Relaxed structures: amorphous SiO2/HfO2 with an oxide layer of 50% Ho and 50% Tc

Each slab has the added oxide between SiO2 below and HfO2 above. Learned potentials melted, quenched and relaxed it. DFT then relaxed only its middle, for up to 12 steps.

A slab (Hf24Ho4O116Si24Tc4), relaxed in r2SCAN:
172
Lattice="10.5 0 0 0 10.5 0 0 0 31" pbc="T T F"
O 3.967 4.629 5.273
O 3.258 1.998 5.508
O 1.226 3.705 5.564
O 4.621 7.228 5.606
Si 2.859 3.557 5.868
O 6.643 5.344 5.936
Si 5.016 5.669 6.02
O 9.648 1.973 6.337
O 9.304 4.615 6.316
O 6.356 9.007 6.27
O 3.869 9.921 6.325
O 8.404 7.239 6.374
Si 10.417 3.417 6.547
Si 4.815 8.59 6.54
O 8.76 9.915 6.497
Si 8.084 5.656 6.701
Si 3.644 0.997 6.755
Si 7.81 8.662 6.902
Si 8.967 0.831 7.285
O 5.014 1.647 7.344
O 2.965 3.715 7.479
O 4.716 5.544 7.598
O 7.546 1.38 7.843
O 2.458 1.23 7.897
O 0.539 3.223 8.066
O 4.599 8.04 8.069
O 8.011 5.58 8.329
O 2.336 6.853 8.253
Si 2.073 2.758 8.432
Si 6.07 1.26 8.491
Si 3.93 6.607 8.496
O 7.625 8.585 8.536
O 9.85 0.458 8.58
O 5.637 10.237 8.859
O 10.43 6.488 9.053
O 0.984 8.976 9.145
Si 1.223 7.403 9.295
Si 9.024 5.829 9.571
Si 6.56 9.143 9.644
O 6.002 2.279 9.703
Si 0.253 10.264 9.778
O 2.456 3.131 9.926
O 4 6.087 10.024
O 9.241 4.44 10.42
O 5.602 8.134 10.471
O 1.36 0.647 10.631
O 8.254 6.825 10.596
O 1.731 7.205 10.82
O 7.396 9.877 10.813
O 9.883 9.684 10.994
Si 5.847 2.599 11.261
Si 3.017 6.367 11.296
Si 2.949 3.502 11.414
O 4.56 3.53 11.501
O 7.163 3.375 11.758
Si 8.645 4.029 11.889
O 2.483 4.97 11.886
Si 8.57 9.654 11.898
O 5.566 1.238 12.007
Si 5.314 7.88 12.055
Si 1.876 0.866 12.191
Si 7.981 6.819 12.199
O 3.86 7.243 12.348
O 2.27 2.429 12.386
O 3.249 0.076 12.582
O 6.408 6.814 12.577
O 9.557 3 12.716
O 8.573 8.236 12.715
O 8.589 5.425 12.753
O 5.44 9.275 12.835
Si 4.824 0.232 12.993
O 8.462 0.322 12.998
O 0.716 0.561 13.273
Hf 9.644 1.517 13.962
O 5.25 0.703 14.416
O 0.774 5.55 14.943
O 5.097 4.481 15.132
O 8.717 6.519 15.243
O 9.106 3.846 15.476
O 8.328 1.222 15.601
O 0.838 2.166 15.62
O 2.188 10.344 15.55
Tc 9.87 5.375 15.829
Hf 6.45 0.355 15.94
O 0.176 8.562 15.879
O 6.836 8.984 16.171
O 2.939 7.835 16.349
Tc 1.719 9.041 16.465
O 2.682 3.838 16.661
Tc 5.276 4.302 16.782
O 4.601 10.258 16.929
O 4.931 2.587 17.047
Ho 8.607 8.07 17.039
Tc 1.518 2.668 17.126
O 6.979 4.413 17.082
Ho 8.817 2.461 17.355
O 0.114 4.079 17.404
O 4.508 5.765 17.449
O 9.966 6.348 17.433
Ho 5.107 8.162 17.535
O 2.673 1.471 17.705
O 6.853 1.105 17.873
O 0.186 1.573 17.995
O 7.012 7.007 17.964
O 1.498 9.406 18.182
Hf 4.73 0.982 18.446
O 8.923 9.576 18.617
O 1.921 3.833 19.156
O 8.607 3.781 19.153
O 5.481 4.143 19.23
Hf 0.073 5.165 19.337
O 3.73 7.924 19.252
O 5.585 9.726 19.269
Hf 7.251 5.527 19.364
Hf 0.19 10.489 19.504
Ho 3.686 5.681 19.721
Hf 7.473 10.45 19.772
O 9.027 6.177 19.926
O 1.475 6.446 19.861
O 4.011 1.857 20.128
O 9.171 1.072 20.28
O 5.869 6.558 20.289
O 1.452 1.11 20.442
O 6.847 1.731 20.636
Hf 2.069 2.829 20.872
Hf 5.406 3.102 20.941
Hf 2.171 8.109 20.92
Hf 8.685 2.888 20.961
Hf 5.174 8.335 20.954
O 0.431 9.22 21.037
O 0.103 3.865 21.153
O 3.643 4.133 21.406
O 7.167 4.241 21.38
O 7.004 9.391 21.366
O 3.576 9.533 21.421
O 3.617 6.89 21.542
O 8.879 2.994 23.05
O 8.882 8.244 23.05
O 1.884 2.995 23.054
O 5.381 2.997 23.053
O 1.883 8.245 23.053
O 5.377 8.245 23.055
O 1.884 0.271 23.246
O 5.38 0.273 23.244
O 8.882 0.272 23.245
O 1.885 5.522 23.245
O 5.378 5.523 23.247
O 8.883 5.52 23.245
Hf 0.134 4.406 23.533
Hf 3.631 4.404 23.537
Hf 7.13 4.406 23.534
Hf 0.132 9.657 23.531
Hf 3.632 9.655 23.535
Hf 7.131 9.657 23.534
Hf 1.884 1.741 24.637
Hf 5.382 1.742 24.637
Hf 8.883 1.744 24.634
Hf 1.883 6.991 24.636
Hf 5.381 6.991 24.638
Hf 8.883 6.991 24.633
O 0.128 3.037 25.007
O 3.635 3.035 25.013
O 7.134 3.036 25.009
O 0.129 8.285 25.003
O 3.632 8.284 25.011
O 7.133 8.283 25.004
O 0.134 0.596 25.058
O 3.633 0.592 25.064
O 7.131 0.594 25.06
O 0.135 5.843 25.06
O 3.63 5.841 25.068
O 7.131 5.842 25.06

A slab (Hf24Ho4O116Si24Tc4), relaxed in r2SCAN:
172
Lattice="10.5 0 0 0 10.5 0 0 0 31" pbc="T T F"
O 2.502 4.258 5.193
O 5.231 5.897 5.415
O 10.445 3.09 5.612
Si 3.899 4.96 5.843
O 7.493 2.953 6.037
O 7.966 6.501 6.072
Si 1.437 3.488 6.206
O 4.702 3.563 6.17
Si 9.06 3.06 6.552
Si 6.396 6.218 6.559
O 0.376 6.528 6.585
O 3.147 6.063 6.815
O 2.119 2.193 6.87
Si 6.14 3.351 6.919
Si 9.309 6.097 6.955
O 9.16 4.525 7.196
O 5.918 7.503 7.415
O 6.425 4.864 7.497
Si 1.668 5.991 7.506
O 9.197 1.808 7.585
O 1.319 4.409 7.566
O 5.834 2.175 7.989
O 3.481 0.656 8.235
O 5.696 10.062 8.154
Si 2.323 1.757 8.423
O 9.209 6.753 8.403
Si 6.169 8.598 8.575
Si 5.029 0.92 8.654
O 7.749 8.847 8.766
O 0.892 1.212 8.944
O 1.892 6.64 8.985
Si 9.854 1.72 9.068
O 3.007 2.807 9.482
Si 8.876 7.905 9.459
O 9.836 3.225 9.641
O 10.131 8.87 9.828
O 5.394 8.188 9.941
O 9.13 0.732 10.121
O 5.099 1.272 10.226
Si 1.667 6.258 10.562
Si 4.016 2.373 10.72
O 0.36 5.328 10.817
O 8.359 7.309 10.901
Si 9.954 10.071 10.913
Si 10.261 3.841 11.069
O 2.956 5.451 11.092
O 4.79 3.662 11.288
O 1.525 7.644 11.408
O 0.821 0.204 11.477
Si 5.249 7.913 11.53
O 0.892 2.882 11.725
O 3.12 1.558 11.778
O 5.319 6.305 11.754
Si 4.292 5.065 11.921
O 8.96 3.77 12.007
Si 1.557 1.487 12.135
O 3.882 8.543 12.168
O 9.095 9.477 12.184
Si 8.104 8.151 12.282
O 6.532 8.553 12.307
Si 2.391 8.122 12.711
O 4.069 4.816 13.5
Si 8.658 3.695 13.605
O 2.498 6.811 13.618
O 1.54 9.163 13.63
O 1.579 1.329 13.736
O 8.534 7.515 13.715
O 7.451 4.657 13.94
O 8.527 2.188 14.191
O 10.112 4.273 14.201
Si 3.073 5.604 14.507
Ho 10.149 8.677 14.769
O 1.883 4.588 14.868
O 10.124 0.276 15.082
O 3.587 10.47 15.118
Tc 1.915 0.275 15.208
Ho 7.321 6.267 15.255
O 5.423 1.83 15.434
Si 8.951 1.342 15.547
O 0.559 6.721 15.635
O 5.934 7.93 15.661
Tc 0.247 5.022 15.771
O 3.679 6.217 15.837
O 5.616 4.525 15.902
O 7.729 0.438 16.09
O 1.793 1.647 16.231
O 9.073 5.194 16.234
O 1.396 9.456 16.217
Ho 5.802 10.122 16.464
O 8.671 8.117 16.614
O 9.461 2.411 16.683
Tc 5.425 3.003 16.678
Hf 4.84 7.106 17.139
O 0.949 4.338 17.212
O 3.88 3.091 17.484
O 3.89 8.797 17.495
O 6.901 3.12 17.62
O 6.964 6.199 17.685
O 5.382 1.131 17.992
Hf 1.24 2.377 18.163
Tc 8.127 7.679 18.226
O 6.476 8.486 18.184
O 2.59 0.831 18.507
O 10.391 0.998 18.506
O 4.59 5.655 18.503
O 9.417 6.49 18.534
Hf 8.65 2.482 18.681
Hf 2.791 9.378 19.047
O 10.373 3.431 19.431
Hf 4.233 1.704 19.466
O 8.626 8.847 19.517
Hf 6.177 5.18 19.648
O 2.404 3.031 19.72
O 7.957 4.138 19.698
O 0.873 9.039 19.785
O 8.292 1.131 20.005
O 5.111 3.475 20.057
O 3.048 7.573 20.057
Ho 3.186 5.181 20.203
O 4.194 10.189 20.215
Hf 9.98 0.076 20.26
O 7.584 6.635 20.253
Hf 9.55 5.292 20.38
O 1.077 5.894 20.412
O 5.064 6.245 21.077
O 0.777 1.14 21.204
Hf 1.047 7.763 21.377
Hf 1.04 3.045 21.489
Hf 4.473 8.183 21.503
Hf 8.088 8.101 21.557
O 9.684 6.835 21.692
O 9.873 4.064 21.943
O 6.287 8.976 21.897
O 9.708 9.323 21.916
O 2.632 4.116 22.024
O 2.655 8.884 22.078
O 0.977 2.722 23.629
O 4.474 2.722 23.63
O 7.976 2.724 23.629
O 0.978 7.972 23.631
O 4.475 7.972 23.632
O 7.979 7.973 23.631
O 7.981 -0.001 23.823
O 0.982 5.249 23.826
O 4.481 5.248 23.826
O 7.982 5.251 23.823
O 0.981 10.498 23.825
O 4.48 10.498 23.826
Hf 2.73 4.134 24.115
Hf 6.231 4.135 24.113
Hf 9.731 4.136 24.113
Hf 2.73 9.384 24.117
Hf 6.23 9.386 24.115
Hf 9.73 9.385 24.116
Hf 0.981 1.471 25.213
Hf 4.481 1.471 25.214
Hf 7.981 1.471 25.212
Hf 0.983 6.72 25.216
Hf 4.483 6.719 25.216
Hf 7.982 6.72 25.215
O 2.731 0.323 25.64
O 6.232 0.324 25.639
O 9.73 0.323 25.639
O 2.727 2.764 25.588
O 6.228 2.765 25.584
O 9.728 2.765 25.585
O 2.733 5.572 25.641
O 6.233 5.573 25.639
O 9.732 5.574 25.639
O 2.728 8.014 25.591
O 6.228 8.015 25.587
O 9.73 8.015 25.589

A slab (Hf24Ho4O116Si24Tc4), relaxed in r2SCAN:
172
Lattice="10.5 0 0 0 10.5 0 0 0 31" pbc="T T F"
O 4.016 4.548 5.442
O 9.2 5.596 5.513
O 5.059 8.904 5.522
O 6.581 5.103 5.647
O 1.372 5.433 5.561
O 3.246 7.139 5.621
O 7.426 7.683 5.687
O 5.934 2.507 5.805
O 7.062 10.428 5.76
O 8.515 2.015 5.909
O 2.529 9.743 5.9
Si 2.9 5.617 6.029
O 0.161 3.307 6.081
Si 5.436 4.038 6.113
Si 7.759 6.128 6.096
O 0.315 0.647 6.211
Si 0.003 4.905 6.234
Si 3.629 8.592 6.193
Si 6.535 8.962 6.188
Si 7.073 1.446 6.339
Si 9.963 1.967 6.611
Si 1.467 10.311 6.984
O 5.168 4.098 7.728
O 2.956 5.472 7.654
O 7.894 6.068 7.707
O 0.84 8.974 7.703
O 10.377 5.223 7.833
O 3.792 8.636 7.829
O 6.391 8.9 7.827
O 7.075 1.338 7.957
O 2.117 0.875 8.058
O 9.82 1.981 8.231
O 5.305 6.587 8.188
O 4.625 1.343 8.537
Si 4.356 5.309 8.452
Si 5.158 8.145 8.57
Si 9.157 5.873 8.686
O 9.613 7.401 9.133
Si 10.46 8.807 9.116
Si 3.197 1.083 9.241
Si 6.08 1.509 9.194
O 9.575 10.191 9.42
Si 9.671 1.335 9.719
O 6.318 3.028 9.693
O 8.639 4.825 9.814
O 4.351 5.147 10.045
O 5.204 8.256 10.139
O 3.072 2.37 10.237
O 3.124 10.253 10.162
O 1.02 8.644 10.326
O 6.248 0.466 10.421
Si 7.63 3.672 10.389
O 8.56 2.303 10.493
O 0.384 1.459 10.809
Si 2.216 9.334 11.145
O 6.749 4.54 11.506
Si 5.163 5.018 11.453
Si 4.772 8.039 11.674
Si 3.524 2.493 11.811
O 3.161 8.19 11.784
Si 5.837 0.354 12.012
O 5.155 6.514 12.135
O 4.484 1.256 12.204
O 4.258 3.887 12.188
Si 0.978 1.241 12.309
O 1.62 10.251 12.337
O 5.492 9.291 12.417
O 2.127 2.35 12.626
O 6.978 0.925 12.948
O 8.562 6.385 12.965
O 10.416 1.33 13.531
O 8.513 3.741 13.647
O 7.911 8.594 14.16
Tc 8.504 5.345 14.263
Ho 7.955 1.725 14.579
O 3.364 7.013 14.731
O 4.081 4.382 14.799
Si 0.098 1.032 15.184
O 7.108 5.537 15.308
O 9.902 5.54 15.255
O 9.277 0.133 15.438
O 1.519 0.443 15.616
Tc 3.523 5.664 15.712
Tc 7.62 9.059 15.732
O 6.809 0.187 15.842
O 10.268 2.496 15.818
O 6.724 2.751 16.044
O 6.229 8.19 16.24
O 1.994 5.232 16.4
O 8.802 8.39 16.796
O 4.789 5.949 16.942
Ho 0.089 4.206 17.006
Hf 2.583 9.984 16.976
O 4.5 10.271 17.098
Hf 6.562 4.489 17.181
Hf 5.836 1.31 17.345
O 2.092 8.159 17.326
O 4.877 3.164 17.544
O 8.472 4.052 17.566
O 1.838 2.879 18.216
O 7.43 1.298 18.497
O 6.896 6.304 18.523
Ho 5.182 7.784 18.455
O 2.244 10.405 18.842
O 10.385 6.667 18.856
O 6.67 9.227 18.991
Ho 8.503 7.976 19.076
O 10.202 9.354 19.14
O 10.248 1.639 19.155
O 10.311 3.998 19.246
Hf 1.342 8.128 19.248
O 6.558 3.856 19.271
O 3.394 5.014 19.272
Hf 8.428 2.857 19.386
O 5.111 1.248 19.543
Hf 4.475 3.335 19.503
O 3.341 7.946 19.674
Tc 1.173 2.669 19.81
O 3.004 2.2 20.268
Hf 6.677 0.101 20.442
Hf 3.167 0.123 20.635
Hf 6.797 5.513 20.596
Hf 10.226 5.602 20.616
O 5.361 6.881 20.605
Hf 9.994 0.108 20.672
O 8.327 1.387 20.832
Hf 3.456 6.199 20.806
O 8.492 6.625 20.777
O 1.434 6.692 20.865
O 1.12 1.41 21.125
O 1.315 4.018 21.066
O 8.481 4.116 21.055
O 1.46 9.424 21.113
O 8.389 9.366 21.077
O 4.994 4.314 21.199
O 4.909 9.731 21.157
O 3.184 0.116 22.783
O 6.687 0.115 22.78
O 10.184 0.115 22.785
O 3.186 5.364 22.771
O 6.688 5.365 22.77
O 10.186 5.364 22.77
O 3.186 2.835 22.97
O 6.683 2.836 22.971
O 10.184 2.837 22.971
O 3.186 8.09 22.975
O 6.684 8.088 22.974
O 10.185 8.089 22.975
Hf 4.935 3.949 23.254
Hf 1.435 3.95 23.252
Hf 8.434 3.951 23.253
Hf 1.435 9.203 23.267
Hf 4.936 9.202 23.265
Hf 8.435 9.203 23.266
Hf 3.185 1.366 24.365
Hf 6.684 1.364 24.364
Hf 10.184 1.368 24.366
Hf 3.185 6.611 24.357
Hf 6.684 6.612 24.357
Hf 10.184 6.61 24.357
O 1.436 0.07 24.742
O 4.939 0.068 24.739
O 8.433 0.069 24.741
O 1.435 5.315 24.727
O 4.936 5.315 24.727
O 8.438 5.316 24.727
O 1.435 2.512 24.782
O 4.933 2.51 24.785
O 8.433 2.512 24.783
O 1.435 7.756 24.786
O 4.934 7.756 24.787
O 8.433 7.756 24.786

A slab (Hf24Ho4O116Si24Tc4), relaxed in r2SCAN:
172
Lattice="10.5 0 0 0 10.5 0 0 0 31" pbc="T T F"
O 4.233 2.712 5.346
O 6.726 3.791 5.277
O 1.91 1.123 5.736
O 9.252 4.657 5.773
O 4.84 5.424 5.94
Si 5.255 3.833 5.962
O 0.233 6.815 6.09
O 0.331 9.541 6.112
Si 3.357 1.663 6.263
Si 7.985 3.82 6.304
O 4.16 0.255 6.49
O 8.288 2.269 6.623
O 8.543 8.26 6.565
Si 10.364 5.351 6.728
Si 10.164 8.204 6.725
Si 1.011 0.326 6.838
O 1.026 4.237 6.871
O 6.202 9.382 6.964
O 4.175 7.852 7.096
Si 4.406 6.244 7.306
Si 4.647 9.438 7.344
O 10.489 1.35 7.543
O 2.946 2.609 7.544
O 5.408 3.419 7.558
Si 7.622 9.087 7.618
O 7.623 4.59 7.695
O 3.037 5.492 7.697
Si 8.918 1.454 7.861
Si 2.288 4.052 7.872
O 8.337 10.475 7.955
O 1.908 10.267 8.062
O 9.9 5.67 8.26
O 10.433 8.205 8.339
Si 6.268 4.406 8.548
O 5.475 5.844 8.515
O 4.267 9.809 8.885
O 7.386 8.302 9.003
O 8.599 2.178 9.259
Si 10.288 6.881 9.266
Si 2.776 10.192 9.39
O 2.142 4.012 9.504
O 2.92 1.187 10.005
O 6.685 3.835 9.992
O 0.955 6.527 10.325
O 9.047 6.979 10.323
Si 7.987 2.982 10.532
Si 7.616 7.693 10.462
O 2.238 9.197 10.486
O 4.04 5.551 10.752
Si 2.919 4.378 10.876
O 6.484 6.624 10.926
O 9.11 3.833 11.335
O 5.186 0.87 11.425
Si 3.686 1.526 11.356
O 3.735 3.121 11.49
O 7.645 8.889 11.53
O 7.396 2.104 11.745
Si 5.104 6.304 11.702
Si 0.898 6.131 11.914
O 1.853 4.828 12.006
O 4.476 7.714 12.291
O 0.034 1.168 12.493
Si 6.296 1.276 12.543
Ho 2.739 9.043 12.474
O 2.969 0.799 12.616
O 10.017 5.764 12.723
O 1.427 7.376 12.792
Si 9.338 4.241 12.916
Si 7.795 9.197 13.118
O 5.331 5.606 13.162
O 7.062 0.131 13.335
O 9.308 9.175 13.581
O 5.442 2.031 13.773
O 8.004 4.333 13.837
O 10.342 3.42 13.893
O 6.898 8.177 13.992
Tc 0.543 0.975 14.079
O 1.314 9.844 14.212
Hf 5.092 7.531 14.28
O 4.205 9.453 14.347
Ho 0.111 7.816 14.514
Hf 3.846 0.904 14.558
O 1.938 1.88 14.689
Ho 6.096 4.136 14.708
O 9.783 1.083 15.187
O 3.785 4.065 15.201
O 3.43 6.697 15.227
O 9.001 6.78 15.426
O 1.135 5.871 15.451
O 6.178 6.209 15.536
Ho 10.038 4.423 15.849
Tc 2.777 5.203 16.054
Si 7.624 6.553 16.218
O 3.903 1.296 16.428
O 0.563 8.541 16.684
O 1.607 3.867 16.811
O 8.062 5.096 16.835
O 6.264 3.18 17.012
O 7.261 7.643 17.367
O 3.506 5.497 17.541
O 9.663 3.318 17.746
Hf 4.746 2.175 17.965
O 0.77 6.226 18.225
Hf 7.699 3.818 18.327
Tc 0.46 7.876 18.261
O 3.934 8.206 18.284
O 5.54 0.589 18.736
Hf 1.107 2.837 18.672
O 9.389 8.097 18.942
O 3.22 2.947 19.144
O 1.058 0.942 19.22
Hf 7.335 7.762 19.314
O 1.575 8.677 19.283
O 7.431 5.575 19.48
O 8.281 2.441 19.747
O 5.801 2.972 19.69
Tc 3.832 7.834 19.921
O 7.484 9.648 20.011
Hf 6.777 1.113 20.232
O 2.936 6.444 20.204
O 0.424 3.509 20.331
O 5.52 7.453 20.378
Hf 1.595 0.077 20.933
O 3.35 9.151 20.962
Hf 4.308 2.838 21.14
O 2.962 1.424 21.346
O 7.989 7.499 21.33
Hf 9.473 2.647 21.379
Hf 7.292 5.561 21.526
O 0.027 9.069 21.451
O 8.292 0.907 21.701
O 5.539 1.368 21.769
Hf 8.663 9.453 21.75
O 8.796 4.467 21.909
O 5.517 4.578 21.873
O 0.314 1.214 21.951
O 1.714 2.861 23.52
O 6.964 2.864 23.519
O 1.712 6.351 23.521
O 6.963 6.354 23.521
O 1.71 9.852 23.517
O 6.96 9.857 23.515
O 4.437 2.854 23.72
O 9.685 2.855 23.713
O 4.434 6.352 23.72
O 9.685 6.354 23.717
O 4.432 9.85 23.713
O 9.683 9.855 23.708
Hf 0.298 1.105 23.999
Hf 5.546 1.102 24.001
Hf 0.301 4.605 24.003
Hf 5.551 4.604 24.007
Hf 0.297 8.104 24
Hf 5.546 8.102 24.003
Hf 2.962 2.851 25.107
Hf 8.213 2.853 25.103
Hf 2.961 6.349 25.108
Hf 8.212 6.354 25.106
Hf 2.96 9.848 25.104
Hf 8.211 9.854 25.099
O 1.664 1.105 25.473
O 4.105 1.096 25.526
O 6.915 1.107 25.473
O 9.357 1.102 25.524
O 1.667 4.604 25.481
O 4.11 4.6 25.533
O 6.918 4.607 25.483
O 9.36 4.602 25.527
O 1.664 8.101 25.476
O 4.105 8.101 25.531
O 6.916 8.108 25.474
O 9.357 8.107 25.525

A slab (Hf24Ho4O116Si24Tc4), relaxed in r2SCAN:
172
Lattice="10.5 0 0 0 10.5 0 0 0 31" pbc="T T F"
O 2.177 1.953 5.06
O 4.917 3.121 5.322
O 10.025 1.533 5.478
O 7.594 2.522 5.574
O 1.139 9.95 5.58
O 7.888 10.375 5.707
Si 1.027 1.058 5.838
Si 3.613 2.255 5.833
O 4.228 0.771 6.007
Si 8.544 1.323 6.123
O 7.317 7.693 6.104
Si 6.32 3.353 6.159
O 6.665 4.953 6.166
O 0.892 7.412 6.319
O 9.104 5.886 6.44
O 3.289 8.769 6.458
Si 1.653 8.799 6.627
O 0.946 4.78 6.661
Si 7.544 6.204 6.747
Si 7.343 9.203 6.707
Si 0.102 6.146 6.968
Si 4.272 9.977 6.976
O 3.107 3.1 7.133
O 5.803 9.532 7.099
O 1.308 1.248 7.444
O 6.145 2.661 7.637
Si 2.081 4.221 7.668
O 8.712 1.345 7.767
O 3.034 5.487 8.024
O 8.376 9.32 7.987
O 1.35 9.315 8.169
O 7.179 6.339 8.325
O 3.615 0.023 8.361
O 10.498 6.438 8.548
Si 2.012 0.276 8.555
Si 8.544 0.18 8.891
O 1.293 3.77 9.047
Si 5.618 2.938 9.169
O 4.974 4.434 9.347
Si 3.949 5.713 9.405
O 4.946 6.949 9.706
O 7.274 0.386 9.849
O 9.812 10.485 9.847
O 4.632 1.855 9.899
O 1.729 0.943 9.951
O 6.911 3.157 10.137
Si 10.1 6.452 10.072
O 9.601 4.886 10.266
Ho 6.986 5.737 10.328
Si 0.348 3.803 10.383
O 8.874 7.368 10.585
Si 0.307 0.892 10.72
O 10.207 2.381 10.75
O 3.209 5.715 10.882
O 0.869 6.805 10.96
O 2.815 8.975 11.389
Si 7.211 0.285 11.471
Si 4.546 1.364 11.48
Ho 4.77 8.227 11.519
O 5.569 0.005 11.634
O 1.212 4.311 11.643
Si 6.817 3.065 11.836
Si 1.852 5.794 11.785
O 6.845 7.356 11.904
O 8.105 9.594 12.031
O 0.662 0.167 12.094
O 3.168 0.887 12.123
Si 8.332 7.981 12.064
O 7.644 1.675 12.158
O 5.277 2.597 12.235
O 7.209 4.522 12.223
Si 2.172 10.059 12.37
O 9.44 7.693 13.202
O 1.937 6.412 13.257
O 4.933 8.18 13.671
O 1.869 9.341 13.813
O 2.262 3.525 13.925
Hf 0.658 7.598 14.264
O 9.683 3.73 14.513
O 3.588 1.13 14.578
O 4.513 5.931 14.984
Tc 2.848 2.582 15.183
Tc 5.106 7.463 15.284
O 0.003 6.045 15.626
O 6.815 7.539 15.632
Tc 9.512 4.497 15.988
O 0.917 8.403 16.041
Ho 2.437 10.088 15.977
O 1.509 1.862 16.093
O 6.564 1.948 16.059
O 3.943 3.504 16.059
O 7.838 4.804 16.131
O 4.053 8.618 16.106
O 4.197 0.899 17.026
O 10.093 3.344 17.128
Tc 5.654 1.694 17.445
O 5.191 6.686 17.386
O 2.405 6.568 17.485
Hf 0.434 7.122 17.72
Ho 7.474 6.664 17.77
O 1.924 0.102 17.945
O 9.487 5.651 17.943
O 9.17 8.275 17.939
O 9.547 0.842 18.167
Si 3.813 6.709 18.246
O 5.445 3.166 18.355
O 6.489 0.594 18.466
Hf 0.774 1.791 18.453
O 2.274 3.175 18.467
O 3.75 8.082 19.198
O 0.869 8.453 19.239
Hf 9.56 9.762 19.311
O 7.513 4.662 19.417
O 3.97 5.551 19.43
O 0.735 5.885 19.654
O 7.195 7.299 19.692
Hf 2.452 9.891 19.778
Hf 9.448 4.745 19.918
O 4.146 0.342 20.036
O 0.79 0.515 20.126
O 0.293 3.24 20.075
Hf 2.322 4.237 20.063
Hf 5.806 4.011 20.311
O 7.78 9.929 20.361
Hf 5.996 0.326 20.66
O 6.892 2.257 20.734
O 3.971 3.169 20.735
Hf 0.724 7.407 21.115
Hf 4.167 7.385 21.136
O 9.652 8.652 21.198
Hf 7.662 8.058 21.328
O 5.602 5.869 21.42
O 9.289 6.121 21.409
O 2.398 8.606 21.398
O 5.66 8.797 21.446
O 2.422 6.047 21.476
O 2.075 3.667 22.209
O 9.187 3.676 22.158
O 5.762 3.583 22.451
O 5.666 1.017 22.572
O 2.193 1.257 22.649
O 9.231 1.212 22.653
Hf 0.425 2.492 22.8
Hf 3.86 2.62 22.783
Hf 7.546 2.554 22.787
O 0.462 7 23.199
O 3.964 6.999 23.194
O 7.476 6.996 23.198
Hf 2.234 5.465 23.396
Hf 5.739 5.463 23.396
Hf 9.234 5.462 23.398
O 0.483 4.477 23.895
O 3.984 4.479 23.893
O 7.482 4.473 23.903
O 0.467 9.57 23.876
O 3.972 9.572 23.864
O 7.467 9.566 23.879
Hf 2.214 0.171 24.413
Hf 5.715 0.171 24.425
Hf 9.213 0.169 24.423
O 0.473 1.507 24.578
O 3.971 1.507 24.58
O 7.474 1.503 24.596
Hf 0.47 7.902 25.005
Hf 3.97 7.907 25
Hf 7.473 7.899 25.006
O 9.224 6.648 25.143
O 2.223 6.652 25.137
O 5.724 6.654 25.134
O 2.226 9.093 25.716
O 5.713 9.092 25.725
O 9.219 9.089 25.725
